Relaxed structures: Fm-3m GeTe(100) on R-3m CuGaO2(01-12)

2 cells of GeTe(100) on 2 of CuGaO2(01-12), with [010] along [2-1-10]; the film is strained by +0.5% and −0.4% in the plane and +0.2% along its normal. The learned potential PET-MAD placed the film on the substrate, for up to three pairs of terminations. DFT then relaxed up to 6 Å on each side of the interface, with the rest of the substrate held and the rest of the film rigid, and the same atoms of each slab alone.

The interface (18 Cu, 18 Ga, 16 Ge, 36 O and 16 Te atoms), relaxed in r2SCAN+rVV10:
104
Lattice="5.92 0 0 0 5.9763 0 0 0 57.6" pbc="T T F"
O 2.959 1.851 6.844
O 5.919 1.851 6.844
Cu 0.001 0.082 7.413
Cu 2.961 0.082 7.413
Ga 1.479 2.864 7.431
Ga 4.439 2.864 7.431
O 0.001 4.229 7.798
O 2.961 4.229 7.798
O 1.481 2.615 9.348
O 4.441 2.615 9.348
Cu 1.483 0.838 9.848
Cu 4.442 0.838 9.848
Ga 0 3.848 9.782
Ga 2.96 3.848 9.782
O 1.481 5.037 10.322
O 4.441 5.037 10.322
O 0 3.352 11.721
O 2.96 3.352 11.721
Cu 0 1.578 12.25
Cu 2.96 1.578 12.25
Ga 1.48 4.566 12.25
Ga 4.44 4.566 12.25
O 0 5.78 12.779
O 2.96 5.78 12.779
O 1.48 4.085 14.177
O 4.44 4.085 14.177
Cu 1.48 2.311 14.706
Cu 4.44 2.311 14.706
Ga 0 5.299 14.706
Ga 2.96 5.299 14.706
O 1.48 0.537 15.236
O 4.44 0.537 15.236
O 0 4.818 16.633
O 2.96 4.818 16.633
Ga 1.48 0.056 17.163
Ga 4.44 0.056 17.163
Cu 0 3.044 17.163
Cu 2.96 3.044 17.163
O 0 1.27 17.692
O 2.96 1.27 17.692
O 1.48 5.551 19.09
O 4.44 5.551 19.09
Ga 0 0.789 19.619
Ga 2.96 0.789 19.619
Cu 1.48 3.777 19.619
Cu 4.44 3.777 19.619
O 1.48 2.003 20.148
O 4.44 2.003 20.148
O 0 0.308 21.546
O 2.96 0.308 21.546
Ga 1.48 1.522 22.076
Ga 4.44 1.522 22.076
Cu 0 4.51 22.076
Cu 2.96 4.51 22.076
O 0.002 2.731 22.596
O 2.958 2.73 22.597
O 1.478 1.052 24.014
O 4.441 1.059 24.012
Ga 0.005 2.263 24.529
Ga 2.954 2.257 24.532
Cu 1.483 5.25 24.489
Cu 4.437 5.255 24.459
O 1.481 3.478 25.002
O 4.438 3.483 24.966
O 2.966 1.867 26.521
O 5.913 1.875 26.524
Cu 2.954 0.066 26.95
Ga 1.476 3.188 26.947
Ga 4.44 3.209 26.878
Cu 0.014 0.079 26.955
O 2.968 4.266 27.414
O 5.907 4.283 27.39
Te 1.388 2.753 29.949
Ge 1.175 5.948 29.889
Te 4.313 5.863 29.949
Ge 4.134 3.123 29.991
Ge 4.22 0.013 32.711
Te 4.343 2.826 32.781
Ge 1.247 2.968 32.821
Te 1.383 5.791 32.781
Te 1.355 2.843 35.831
Ge 4.315 2.843 35.831
Ge 1.355 5.831 35.831
Te 4.315 5.831 35.831
Ge 1.355 2.843 38.808
Te 4.315 2.843 38.808
Te 1.355 5.831 38.808
Ge 4.315 5.831 38.808
Te 1.355 2.843 41.786
Ge 4.315 2.843 41.786
Ge 1.355 5.831 41.786
Te 4.315 5.831 41.786
Ge 1.355 2.843 44.764
Te 4.315 2.843 44.764
Te 1.355 5.831 44.764
Ge 4.315 5.831 44.764
Te 1.413 2.764 47.786
Te 4.373 5.752 47.786
Ge 4.25 2.917 47.899
Ge 1.29 5.905 47.899
Ge 1.246 2.981 50.566
Ge 4.206 5.969 50.566
Te 4.383 2.749 50.743
Te 1.423 5.737 50.743

The strained slab of Fm-3m GeTe(100) alone (16 Ge and 16 Te atoms), relaxed in r2SCAN+rVV10:
32
Lattice="5.92 0 0 0 5.9763 0 0 0 34.56" pbc="T T F"
Te 1.36 2.829 6.84
Te 4.319 5.817 6.84
Ge 1.194 0.055 7.024
Ge 4.154 3.043 7.024
Ge 4.198 0.005 9.666
Ge 1.238 2.993 9.666
Te 4.319 2.836 9.781
Te 1.359 5.825 9.781
Te 1.309 2.902 12.812
Ge 4.269 2.902 12.812
Ge 1.309 5.891 12.812
Te 4.269 5.891 12.812
Ge 1.309 2.902 15.79
Te 4.269 2.902 15.79
Te 1.309 5.891 15.79
Ge 4.269 5.891 15.79
Te 1.309 2.902 18.768
Ge 4.269 2.902 18.768
Ge 1.309 5.891 18.768
Te 4.269 5.891 18.768
Ge 1.309 2.902 21.746
Te 4.269 2.902 21.746
Te 1.309 5.891 21.746
Ge 4.269 5.891 21.746
Te 1.367 2.823 24.768
Te 4.327 5.811 24.768
Ge 4.203 2.977 24.881
Ge 1.243 5.965 24.881
Ge 4.159 0.052 27.548
Ge 1.199 3.04 27.548
Te 4.337 2.808 27.725
Te 1.377 5.797 27.725
